Relaxed structures from a DFT study of gaseous POCl; name: chlorooxophosphorus

They can include metastable forms and fragments. An ion may have rearranged or come apart. Learned potentials proposed many of the starting structures.

The neutral form of POCl (1 Cl, 1 O and 1 P atoms, singlet), relaxed in ωB97X-D3(BJ):
3
pbc="F F F"
P -0.6 0.351 -0.024
O 0.207 0.581 -1.216
Cl 0.392 -0.932 1.24

The cation of POCl (1 Cl, 1 O and 1 P atoms, charge +1, doublet), relaxed in ωB97X-D3(BJ):
3
pbc="F F F"
P 0.446 -0.215 -0.222
O 0.911 1.081 0.229
Cl -1.357 -0.867 -0.007

The anion of POCl (1 Cl, 1 O and 1 P atoms, charge -1, doublet), relaxed in ωB97X-D3(BJ):
3
pbc="F F F"
P -0.677 0.373 -0.038
O 0.157 0.636 -1.266
Cl 0.52 -1.009 1.304
